Relaxed structures: Pm-3m ScAl3(100) on I41/amd Mg2NF(100)

5 cells of ScAl3(100) on 2 of Mg2NF(100), with [010] along [010]; the film is strained by +1.9% and −2.1% in the plane and +0.4% along its normal. The learned potential PET-MAD placed the film on the substrate, for up to three pairs of terminations. DFT then relaxed up to 6 Å on each side of the interface, with the rest of the substrate held and the rest of the film rigid, and the same atoms of each slab alone.

The interface (45 Al, 36 F, 72 Mg, 36 N and 15 Sc atoms), relaxed in r2SCAN+rVV10:
204
Lattice="4.1561 0 0 0 19.973 0 0 0 43.2" pbc="T T F"
Mg 4.152 2.887 6.921
Mg 2.074 4.595 6.922
F 2.077 7.616 6.861
F 4.151 9.858 6.86
Mg 4.152 12.873 6.921
Mg 2.074 14.582 6.922
F 2.077 17.602 6.861
F 4.151 19.844 6.86
Mg 2.077 0.443 7.038
N 2.075 2.478 7.01
N 4.152 5.004 7.009
Mg 4.149 7.041 7.036
Mg 2.077 10.43 7.038
N 2.075 12.465 7.01
N 4.152 14.991 7.009
Mg 4.149 17.027 7.036
Mg 2.076 7.857 9.039
Mg 4.154 9.614 9.041
Mg 2.076 17.844 9.039
Mg 4.154 19.601 9.041
N 2.075 0.006 9.068
Mg 2.076 2.165 9.095
F 4.154 2.517 9.117
F 2.076 4.97 9.116
Mg 4.154 5.32 9.095
N 4.154 7.48 9.068
N 2.075 9.992 9.068
Mg 2.076 12.152 9.095
F 4.154 12.503 9.117
F 2.076 14.957 9.116
Mg 4.154 15.307 9.095
N 4.154 17.466 9.068
F 4.156 9.967 11.149
F 4.156 19.953 11.149
Mg 2.077 0.367 11.16
N 2.077 2.494 11.18
Mg 4.155 2.865 11.173
Mg 2.077 4.623 11.173
N 4.155 4.994 11.18
Mg 4.155 7.12 11.16
F 2.077 7.51 11.15
Mg 2.077 10.353 11.16
N 2.077 12.48 11.18
Mg 4.155 12.851 11.173
Mg 2.077 14.609 11.173
N 4.155 14.981 11.18
Mg 4.155 17.107 11.16
F 2.077 17.497 11.15
N 2.078 0 13.247
Mg 2.078 2.128 13.247
F 0 2.497 13.247
F 2.078 4.993 13.247
Mg 0 5.362 13.247
N 0 7.49 13.247
Mg 2.078 7.859 13.247
Mg 0 9.618 13.247
N 2.078 9.986 13.247
Mg 2.078 12.114 13.247
F 0 12.483 13.247
F 2.078 14.98 13.247
Mg 0 15.348 13.247
N 0 17.476 13.247
Mg 2.078 17.845 13.247
Mg 0 19.604 13.247
F 0 0 15.325
Mg 2.078 0.369 15.325
N 2.078 2.497 15.325
Mg 0 2.865 15.325
Mg 2.078 4.625 15.325
N 0 4.993 15.325
Mg 0 7.121 15.325
F 2.078 7.49 15.325
F 0 9.986 15.325
Mg 2.078 10.355 15.325
N 2.078 12.483 15.325
Mg 0 12.852 15.325
Mg 2.078 14.611 15.325
N 0 14.98 15.325
Mg 0 17.108 15.325
F 2.078 17.476 15.325
N 2.078 0 17.403
Mg 2.078 2.128 17.403
F 0 2.497 17.403
F 2.078 4.993 17.403
Mg 0 5.362 17.403
N 0 7.49 17.403
Mg 2.078 7.859 17.403
Mg 0 9.618 17.403
N 2.078 9.986 17.403
Mg 2.078 12.114 17.403
F 0 12.483 17.403
F 2.078 14.98 17.403
Mg 0 15.348 17.403
N 0 17.476 17.403
Mg 2.078 17.845 17.403
Mg 0 19.604 17.403
F 0 0.16 19.397
Mg 2.078 0.42 19.425
Mg 0 17.072 19.448
F 2.078 17.346 19.425
N 2.078 2.51 19.463
Mg 0 2.836 19.464
Mg 2.078 4.603 19.491
N 0 4.981 19.527
F 0 9.876 19.539
Mg 2.078 10.325 19.547
N 2.078 12.485 19.515
Mg 0 12.88 19.502
Mg 2.078 14.641 19.484
N 0 14.984 19.483
Mg 0 7.126 19.568
F 2.078 7.523 19.555
N 2.078 0.002 21.414
Mg 2.078 17.868 21.416
Mg 0 19.639 21.385
N 0 17.517 21.477
Mg 2.078 2.106 21.556
F 0 2.425 21.616
Mg 0 5.177 21.626
Mg 2.078 12.229 21.603
F 0.001 12.868 21.624
F 2.079 15.097 21.625
Mg 0 15.399 21.59
F 2.079 4.529 21.681
N 0.001 7.372 21.724
Mg 0.001 9.611 21.723
N 2.079 10.014 21.659
Mg 2.079 7.805 21.773
F 0 0.054 23.35
F 0.001 10.804 23.382
Mg 2.079 0.058 23.52
F 2.079 6.597 23.5
F 2.079 17.901 23.452
Mg 0.001 17.419 23.604
Mg 0.001 2.394 23.729
Mg 2.079 10.605 23.739
N 2.079 12.814 23.728
Mg 0.001 12.916 23.746
Mg 2.079 14.92 23.723
N 2.079 2.146 23.804
Mg 2.079 4.38 23.793
N 0.001 4.554 23.82
Mg 0.001 6.755 23.806
N 0.001 15.311 23.776
Al 2.079 13.041 25.74
Al 0.001 15.423 25.732
Al 2.079 1.928 25.752
Al 0.001 4.404 25.794
Al 2.079 17.744 26.123
Al 0.001 19.592 26.095
Al 2.079 6.156 26.341
Al 2.079 9.641 26.267
Al 0.001 7.886 26.365
Al 0.001 11.533 26.387
Al 0.001 1.864 27.721
Sc 2.079 15.602 27.911
Sc 2.079 3.843 27.974
Al 0.001 13.661 28.085
Al 0.001 17.713 28.119
Sc 2.079 19.815 28.09
Al 0.001 5.833 28.271
Sc 2.079 11.712 28.34
Sc 2.079 7.824 28.441
Al 0.002 9.755 28.362
Al 0.002 3.743 30.149
Al 0.002 15.729 30.129
Al 2.08 1.797 30.164
Al 2.08 13.788 30.209
Al 2.08 17.725 30.16
Al 0.002 19.757 30.178
Al 2.08 5.723 30.267
Al 0.002 7.75 30.348
Al 0.002 11.8 30.312
Al 2.08 9.782 30.357
Al 0.002 1.775 32.292
Sc 2.079 3.771 32.287
Al 0.002 5.769 32.292
Sc 2.079 7.766 32.287
Al 0.002 9.764 32.292
Sc 2.079 11.76 32.287
Al 0.002 13.759 32.292
Sc 2.079 15.755 32.287
Al 0.002 17.753 32.292
Sc 2.079 19.75 32.287
Al 2.079 1.776 34.36
Al 0.003 3.776 34.361
Al 2.079 5.771 34.36
Al 0.003 7.771 34.361
Al 2.079 9.765 34.36
Al 0.003 11.765 34.361
Al 2.079 13.76 34.36
Al 0.003 15.76 34.361
Al 2.079 17.755 34.36
Al 0.003 19.755 34.361
Al 0 1.779 36.397
Sc 2.079 3.774 36.375
Al 0 5.773 36.397
Sc 2.079 7.769 36.375
Al 0 9.768 36.397
Sc 2.079 11.764 36.375
Al 0 13.762 36.397
Sc 2.079 15.758 36.375
Al 0 17.757 36.397
Sc 2.079 19.753 36.375

The slab of I41/amd Mg2NF(100) alone (36 F, 72 Mg and 36 N atoms), relaxed in r2SCAN+rVV10:
144
Lattice="4.1561 0 0 0 19.973 0 0 0 30.24" pbc="T T F"
Mg 4.152 2.887 6.717
Mg 2.074 4.595 6.718
F 2.077 7.616 6.656
F 4.151 9.858 6.656
Mg 4.152 12.873 6.717
Mg 2.074 14.582 6.718
F 2.077 17.602 6.656
F 4.151 19.844 6.656
Mg 2.077 0.443 6.834
N 2.075 2.478 6.806
N 4.152 5.004 6.804
Mg 4.149 7.041 6.832
Mg 2.077 10.43 6.834
N 2.075 12.465 6.806
N 4.152 14.991 6.804
Mg 4.149 17.027 6.832
Mg 2.076 7.857 8.835
Mg 4.154 9.614 8.837
Mg 2.076 17.844 8.835
Mg 4.154 19.601 8.837
N 2.075 0.006 8.864
Mg 2.076 2.165 8.891
F 4.154 2.517 8.912
F 2.076 4.97 8.911
Mg 4.154 5.32 8.89
N 4.154 7.48 8.864
N 2.075 9.992 8.864
Mg 2.076 12.152 8.891
F 4.154 12.503 8.912
F 2.076 14.957 8.911
Mg 4.154 15.307 8.89
N 4.154 17.466 8.864
F 2.077 7.51 10.946
F 4.156 9.967 10.945
F 2.077 17.497 10.946
F 4.156 19.953 10.945
Mg 2.077 0.367 10.956
N 2.077 2.494 10.976
Mg 4.155 2.865 10.968
Mg 2.077 4.623 10.969
N 4.155 4.994 10.975
Mg 4.155 7.12 10.956
Mg 2.077 10.353 10.956
N 2.077 12.48 10.976
Mg 4.155 12.851 10.968
Mg 2.077 14.609 10.969
N 4.155 14.981 10.975
Mg 4.155 17.107 10.956
N 2.078 0 13.043
Mg 2.078 2.128 13.043
F 0 2.497 13.043
F 2.078 4.993 13.043
Mg 0 5.362 13.043
N 0 7.49 13.043
Mg 2.078 7.859 13.043
Mg 0 9.618 13.043
N 2.078 9.986 13.043
Mg 2.078 12.114 13.043
F 0 12.483 13.043
F 2.078 14.98 13.043
Mg 0 15.348 13.043
N 0 17.476 13.043
Mg 2.078 17.845 13.043
Mg 0 19.604 13.043
F 0 0 15.121
Mg 2.078 0.369 15.121
N 2.078 2.497 15.121
Mg 0 2.865 15.121
Mg 2.078 4.625 15.121
N 0 4.993 15.121
Mg 0 7.121 15.121
F 2.078 7.49 15.121
F 0 9.986 15.121
Mg 2.078 10.355 15.121
N 2.078 12.483 15.121
Mg 0 12.852 15.121
Mg 2.078 14.611 15.121
N 0 14.98 15.121
Mg 0 17.108 15.121
F 2.078 17.476 15.121
N 2.078 0 17.199
Mg 2.078 2.128 17.199
F 0 2.497 17.199
F 2.078 4.993 17.199
Mg 0 5.362 17.199
N 0 7.49 17.199
Mg 2.078 7.859 17.199
Mg 0 9.618 17.199
N 2.078 9.986 17.199
Mg 2.078 12.114 17.199
F 0 12.483 17.199
F 2.078 14.98 17.199
Mg 0 15.348 17.199
N 0 17.476 17.199
Mg 2.078 17.845 17.199
Mg 0 19.604 17.199
Mg 2.079 0.365 19.289
N 2.079 2.494 19.274
Mg 0.001 2.865 19.276
Mg 2.079 4.626 19.276
N 0.001 4.997 19.274
Mg 0 7.126 19.289
F 2.079 7.516 19.303
F 0 9.963 19.302
Mg 2.079 10.351 19.289
N 2.079 12.48 19.274
Mg 0.001 12.851 19.276
Mg 2.079 14.612 19.276
N 0.001 14.984 19.274
Mg 0 17.113 19.289
F 2.079 17.502 19.303
F 0 19.949 19.302
N 2.079 0.011 21.382
Mg 2.079 2.171 21.358
F 0.001 2.54 21.357
F 2.079 4.952 21.357
Mg 0.001 5.321 21.358
N 0.001 7.481 21.382
Mg 2.079 7.862 21.407
Mg 0.001 9.617 21.407
N 2.079 9.997 21.382
Mg 2.079 12.157 21.358
F 0.001 12.527 21.357
F 2.079 14.938 21.357
Mg 0.001 15.307 21.358
N 0.001 17.468 21.382
Mg 2.079 17.849 21.407
Mg 0.001 19.604 21.407
Mg 2.079 0.431 23.407
Mg 0.002 7.061 23.407
Mg 2.079 10.418 23.407
Mg 0.002 17.047 23.407
N 2.079 2.476 23.452
Mg 0.001 2.889 23.527
Mg 2.079 4.603 23.527
N 0.001 5.016 23.452
N 2.079 12.463 23.452
Mg 0.001 12.876 23.527
Mg 2.079 14.589 23.527
N 0.001 15.002 23.452
F 2.079 7.635 23.596
F 0.001 9.847 23.595
F 2.079 17.621 23.596
F 0.001 19.833 23.595

The strained slab of Pm-3m ScAl3(100) alone (45 Al and 15 Sc atoms), relaxed in r2SCAN+rVV10:
60
Lattice="4.1561 0 0 0 19.973 0 0 0 24" pbc="T T F"
Al 2.083 1.739 6.84
Al 2.083 5.733 6.84
Al 2.083 9.728 6.84
Al 2.083 13.722 6.84
Al 2.083 17.717 6.84
Al 0.005 3.736 6.859
Al 0.005 7.731 6.859
Al 0.005 11.725 6.859
Al 0.005 15.72 6.859
Al 0.005 19.714 6.859
Al 0.005 1.738 8.892
Sc 2.083 3.736 8.941
Al 0.005 5.733 8.892
Sc 2.083 7.73 8.941
Al 0.005 9.728 8.892
Sc 2.083 11.725 8.941
Al 0.005 13.722 8.892
Sc 2.083 15.72 8.941
Al 0.005 17.717 8.892
Sc 2.083 19.714 8.941
Al 2.083 1.739 10.999
Al 0.005 3.736 10.984
Al 2.083 5.733 10.999
Al 0.005 7.731 10.984
Al 2.083 9.728 10.999
Al 0.005 11.725 10.984
Al 2.083 13.722 10.999
Al 0.005 15.72 10.984
Al 2.083 17.717 10.999
Al 0.005 19.715 10.984
Al 0.006 1.739 13.045
Sc 2.083 3.736 13.039
Al 0.006 5.734 13.045
Sc 2.083 7.73 13.039
Al 0.006 9.729 13.045
Sc 2.083 11.725 13.039
Al 0.006 13.723 13.045
Sc 2.083 15.719 13.039
Al 0.006 17.718 13.045
Sc 2.083 19.714 13.039
Al 2.083 1.741 15.112
Al 0.006 3.741 15.114
Al 2.083 5.735 15.112
Al 0.006 7.735 15.114
Al 2.083 9.73 15.112
Al 0.006 11.73 15.114
Al 2.083 13.724 15.112
Al 0.006 15.725 15.114
Al 2.083 17.719 15.112
Al 0.006 19.719 15.114
Al 0.004 1.743 17.149
Sc 2.082 3.739 17.127
Al 0.004 5.738 17.149
Sc 2.082 7.733 17.127
Al 0.004 9.732 17.149
Sc 2.082 11.728 17.127
Al 0.004 13.727 17.149
Sc 2.082 15.723 17.127
Al 0.004 17.721 17.149
Sc 2.082 19.717 17.127

The interface (45 Al, 36 F, 72 Mg, 36 N and 15 Sc atoms), relaxed in r2SCAN+rVV10:
204
Lattice="4.1561 0 0 0 19.973 0 0 0 43.2" pbc="T T F"
F 2.077 7.616 6.747
F 4.151 9.858 6.747
F 2.077 17.602 6.747
F 4.151 19.844 6.747
Mg 4.152 2.887 6.807
Mg 2.074 4.595 6.809
Mg 4.152 12.873 6.807
Mg 2.074 14.582 6.809
Mg 2.077 0.443 6.924
N 2.075 2.478 6.897
N 4.152 5.004 6.895
Mg 4.149 7.041 6.923
Mg 2.077 10.43 6.924
N 2.075 12.465 6.897
N 4.152 14.991 6.895
Mg 4.149 17.027 6.923
Mg 2.076 7.857 8.925
Mg 4.154 9.614 8.928
Mg 2.076 17.844 8.925
Mg 4.154 19.601 8.928
N 2.075 0.006 8.955
Mg 2.076 2.165 8.982
F 4.154 2.517 9.003
F 2.076 4.97 9.002
Mg 4.154 5.32 8.981
N 4.154 7.48 8.954
N 2.075 9.992 8.955
Mg 2.076 12.152 8.982
F 4.154 12.503 9.003
F 2.076 14.957 9.002
Mg 4.154 15.307 8.981
N 4.154 17.466 8.954
Mg 2.077 0.367 11.046
Mg 4.155 7.12 11.046
F 2.077 7.51 11.037
F 4.156 9.967 11.036
Mg 2.077 10.353 11.046
Mg 4.155 17.107 11.046
F 2.077 17.497 11.037
F 4.156 19.953 11.036
N 2.077 2.494 11.067
Mg 4.155 2.865 11.059
Mg 2.077 4.623 11.059
N 4.155 4.994 11.066
N 2.077 12.48 11.067
Mg 4.155 12.851 11.059
Mg 2.077 14.609 11.059
N 4.155 14.981 11.066
N 2.078 0 13.133
Mg 2.078 2.128 13.133
F 0 2.497 13.133
F 2.078 4.993 13.133
Mg 0 5.362 13.133
N 0 7.49 13.133
Mg 2.078 7.859 13.133
Mg 0 9.618 13.133
N 2.078 9.986 13.133
Mg 2.078 12.114 13.133
F 0 12.483 13.133
F 2.078 14.98 13.133
Mg 0 15.348 13.133
N 0 17.476 13.133
Mg 2.078 17.845 13.133
Mg 0 19.604 13.133
F 0 0 15.211
Mg 2.078 0.369 15.211
N 2.078 2.497 15.211
Mg 0 2.865 15.211
Mg 2.078 4.625 15.211
N 0 4.993 15.211
Mg 0 7.121 15.211
F 2.078 7.49 15.211
F 0 9.986 15.211
Mg 2.078 10.355 15.211
N 2.078 12.483 15.211
Mg 0 12.852 15.211
Mg 2.078 14.611 15.211
N 0 14.98 15.211
Mg 0 17.108 15.211
F 2.078 17.476 15.211
N 2.078 0 17.289
Mg 2.078 2.128 17.289
F 0 2.497 17.289
F 2.078 4.993 17.289
Mg 0 5.362 17.29
N 0 7.49 17.289
Mg 2.078 7.859 17.29
Mg 0 9.618 17.289
N 2.078 9.986 17.289
Mg 2.078 12.114 17.289
F 0 12.483 17.289
F 2.078 14.98 17.289
Mg 0 15.348 17.29
N 0 17.476 17.289
Mg 2.078 17.845 17.29
Mg 0 19.604 17.289
Mg 2.078 4.653 19.341
Mg 0 7.066 19.339
F 2.078 7.339 19.32
F 0 10.046 19.316
Mg 2.078 10.365 19.332
Mg 2.078 0.376 19.403
N 2.078 2.518 19.367
Mg 0 2.896 19.352
N 0 4.982 19.351
N 2.078 12.471 19.395
Mg 0 12.825 19.425
Mg 2.078 14.59 19.398
N 0 15.011 19.398
Mg 0 17.165 19.431
F 0 19.852 19.401
F 2.078 17.593 19.493
Mg 2.079 7.787 21.332
Mg 0 9.571 21.324
N 2.078 9.875 21.346
N 0.001 7.427 21.381
N 2.078 0.148 21.477
Mg 2.079 2.296 21.454
F 0.001 2.839 21.514
F 2.079 4.959 21.487
Mg 0.001 5.328 21.46
Mg 2.079 11.958 21.504
F 0 12.218 21.509
F 2.078 14.788 21.459
Mg 0 15.331 21.469
Mg 0 19.725 21.562
N 0 17.494 21.709
Mg 2.078 18.001 21.66
F 0.001 0.731 23.299
F 0 9.531 23.319
N 0 14.711 23.427
Mg 0.001 7.351 23.496
Mg 2.078 9.944 23.454
Mg 2.078 14.303 23.477
Mg 2.079 0.655 23.573
Mg 2.079 4.849 23.602
N 0.001 5.204 23.624
F 2.079 7.718 23.589
N 2.079 2.756 23.691
Mg 0.001 2.883 23.657
N 2.079 12.078 23.718
Mg 0.001 12.598 23.79
Mg 0 16.755 23.814
F 2.081 18.774 24.119
Al 0.002 5.299 25.635
Sc 2.08 2.969 25.9
Sc 2.08 11.603 25.888
Sc 2.08 7.414 26.117
Sc 2.082 19.033 26.221
Al 0.003 9.406 26.267
Al 0.003 1.089 26.394
Sc 2.082 15.293 26.447
Al 0.003 13.364 26.587
Al 0.004 17.176 26.612
Al 2.081 5.249 28.02
Al 0.003 3.281 28.091
Al 0.003 7.255 28.141
Al 2.081 9.346 28.205
Al 2.082 1.231 28.256
Al 0.004 11.278 28.28
Al 2.082 13.219 28.373
Al 2.082 17.247 28.436
Al 0.004 19.231 28.364
Al 0.004 15.247 28.456
Al 0.004 1.317 30.325
Sc 2.082 3.3 30.259
Al 0.004 5.273 30.261
Sc 2.082 7.248 30.258
Al 0.004 9.238 30.301
Sc 2.082 11.236 30.392
Al 0.004 13.216 30.396
Sc 2.082 15.236 30.402
Al 0.004 17.263 30.419
Sc 2.082 19.27 30.386
Al 2.081 1.271 32.4
Al 0.005 3.269 32.401
Al 2.081 5.266 32.4
Al 0.005 7.264 32.401
Al 2.081 9.261 32.4
Al 0.005 11.258 32.401
Al 2.081 13.255 32.4
Al 0.005 15.253 32.401
Al 2.081 17.25 32.4
Al 0.005 19.247 32.401
Sc 2.081 3.269 34.431
Sc 2.081 7.263 34.431
Sc 2.081 11.258 34.431
Sc 2.081 15.253 34.431
Sc 2.081 19.247 34.431
Al 0.004 1.273 34.488
Al 0.004 5.268 34.488
Al 0.004 9.262 34.488
Al 0.004 13.257 34.488
Al 0.004 17.252 34.488
Al 2.085 1.27 36.544
Al 0.004 3.271 36.533
Al 2.085 5.265 36.544
Al 0.004 7.266 36.533
Al 2.085 9.259 36.544
Al 0.004 11.26 36.533
Al 2.085 13.254 36.544
Al 0.004 15.255 36.533
Al 2.085 17.248 36.544
Al 0.004 19.25 36.533

The strained slab of Pm-3m ScAl3(100) alone (45 Al and 15 Sc atoms), relaxed in r2SCAN+rVV10:
60
Lattice="4.1561 0 0 0 19.973 0 0 0 24" pbc="T T F"
Sc 2.087 3.308 6.818
Sc 2.087 7.302 6.818
Sc 2.087 11.297 6.817
Sc 2.087 15.292 6.817
Sc 2.087 19.286 6.818
Al 0.008 1.311 6.934
Al 0.008 5.305 6.934
Al 0.008 9.3 6.934
Al 0.008 13.294 6.934
Al 0.008 17.289 6.934
Al 2.087 1.31 8.88
Al 0.009 3.308 8.876
Al 2.087 5.305 8.88
Al 0.009 7.302 8.877
Al 2.087 9.3 8.88
Al 0.009 11.297 8.876
Al 2.087 13.294 8.88
Al 0.009 15.292 8.876
Al 2.087 17.289 8.88
Al 0.009 19.286 8.876
Al 0.009 1.31 10.953
Sc 2.087 3.307 10.951
Al 0.009 5.305 10.953
Sc 2.087 7.302 10.951
Al 0.008 9.299 10.953
Sc 2.087 11.296 10.951
Al 0.008 13.294 10.953
Sc 2.087 15.291 10.951
Al 0.008 17.289 10.953
Sc 2.087 19.286 10.951
Al 2.086 1.309 13.004
Al 0.009 3.307 13.006
Al 2.086 5.304 13.004
Al 0.009 7.301 13.006
Al 2.086 9.298 13.004
Al 0.009 11.296 13.006
Al 2.086 13.293 13.004
Al 0.009 15.291 13.006
Al 2.086 17.288 13.004
Al 0.009 19.285 13.006
Sc 2.085 3.307 15.035
Sc 2.085 7.301 15.035
Sc 2.085 11.296 15.035
Sc 2.085 15.291 15.035
Sc 2.085 19.285 15.035
Al 0.008 1.311 15.092
Al 0.008 5.306 15.092
Al 0.008 9.3 15.092
Al 0.008 13.295 15.092
Al 0.008 17.29 15.092
Al 2.09 1.308 17.149
Al 0.008 3.309 17.137
Al 2.09 5.302 17.149
Al 0.008 7.304 17.137
Al 2.09 9.297 17.149
Al 0.008 11.298 17.137
Al 2.09 13.292 17.149
Al 0.008 15.293 17.137
Al 2.09 17.286 17.149
Al 0.008 19.287 17.137
